Relaxed surfaces of SnS (Fm-3m)

Miller indices refer to the conventional cell with roughly a = 5.8 Å. A slab's termination, or an adsorbate's site, needn't be the most stable one. Unless it was free, the lattice is the bulk crystal's, which may come from another functional.

A (100) slab (5 S and 5 Sn atoms), relaxed in r2SCAN+rVV10:
10
Lattice="4.086 0 0 0 4.086 0 0 0 25.8368" pbc="T T F"
Sn 0 0 7.179
S 2.043 2.043 7.277
S 0 0 9.861
Sn 2.043 2.043 9.927
Sn 0 0 12.918
S 2.043 2.043 12.918
Sn 2.043 2.043 15.91
S 0 0 15.976
S 2.043 2.043 18.56
Sn 0 0 18.658

A (110) slab (16 S and 16 Sn atoms), relaxed in r2SCAN+rVV10 with the first 12 atoms held:
32
Lattice="5.7784 0 0 0 8.1719 0 0 0 30.6238" pbc="T T F"
S 0 2.043 13.269
Sn 2.889 2.043 13.269
S 0 6.129 13.269
Sn 2.889 6.129 13.269
Sn 0 0 15.312
S 2.889 0 15.312
Sn 0 4.086 15.312
S 2.889 4.086 15.312
S 0 2.043 17.355
Sn 2.889 2.043 17.355
S 0 6.129 17.355
Sn 2.889 6.129 17.355
Sn 0 0 7.213
S 2.889 0 7.275
S 0 1.867 9.039
Sn 2.889 1.953 9.002
Sn 2.889 6.219 9.002
S 0 6.305 9.039
S 2.889 0 10.881
Sn 0 0 10.988
Sn 0 4.086 11.382
S 2.889 4.086 11.465
Sn 0 0 19.242
S 2.889 0 19.159
Sn 0 4.086 19.636
S 2.889 4.086 19.743
Sn 2.889 2.133 21.622
S 0 2.219 21.585
S 0 5.953 21.585
Sn 2.889 6.039 21.622
S 2.889 4.086 23.349
Sn 0 4.086 23.411

A (210) slab (12 S and 12 Sn atoms), relaxed in r2SCAN+rVV10 with the first 8 atoms held:
24
Lattice="5.7784 0 0 -2.8892 6.4605 0 0 0 28.493" pbc="T T F"
S 0 3.876 12.308
Sn 2.889 3.876 12.308
S 0 0 13.6
Sn 2.889 0 13.6
Sn 0 2.584 14.893
S 2.889 2.584 14.893
S 0 5.168 16.185
Sn 2.889 5.168 16.185
Sn 2.889 6.161 7.189
S 0 6.311 7.2
Sn 2.889 2.247 8.144
S 0 2.086 8.172
Sn 0 5.134 9.556
S 2.889 5.201 9.67
S 2.889 1.209 10.615
Sn 0 1.257 10.754
Sn 2.889 1.327 17.739
S 0 1.375 17.878
S 2.889 3.844 18.823
Sn 0 3.91 18.937
Sn 0 0.338 20.349
S 2.889 0.498 20.321
S 0 2.733 21.293
Sn 2.889 2.884 21.304

A (311) slab (18 S and 18 Sn atoms), relaxed in r2SCAN+rVV10 with the first 18 atoms held:
36
Lattice="7.0771 0 0 2.359 7.824 0 0 0 29.9603" pbc="T T F"
S 3.539 3.201 11.496
S 4.718 7.113 11.496
Sn 4.718 0.711 12.367
Sn 5.898 4.623 12.367
S 7.077 2.134 13.238
S 8.257 6.046 13.238
Sn 2.359 3.556 14.109
Sn 3.539 7.468 14.109
S 3.539 1.067 14.98
S 4.718 4.979 14.98
Sn 5.898 2.489 15.851
Sn 7.077 6.401 15.851
S 0 0 16.722
S 1.18 3.912 16.722
Sn 2.359 1.423 17.594
Sn 3.539 5.335 17.594
S 4.718 2.845 18.465
S 5.898 6.757 18.465
Sn 9.372 7.727 7.432
S 1.991 1.237 8.036
S 3.456 5.487 8.179
Sn 5.627 6.859 8.852
Sn 4.684 3.013 9.044
S 5.93 0.384 9.84
S 6.852 4.203 9.781
Sn 1.086 1.871 10.518
Sn 2.335 5.731 10.648
Sn 7.101 4.227 19.313
Sn 5.991 0.263 19.442
S 1.147 1.75 20.12
S 2.584 5.755 20.179
Sn 4.752 6.944 20.916
Sn 3.809 3.099 21.108
S 5.98 4.471 21.781
S 5.086 0.897 21.924
Sn 7.141 2.231 22.528
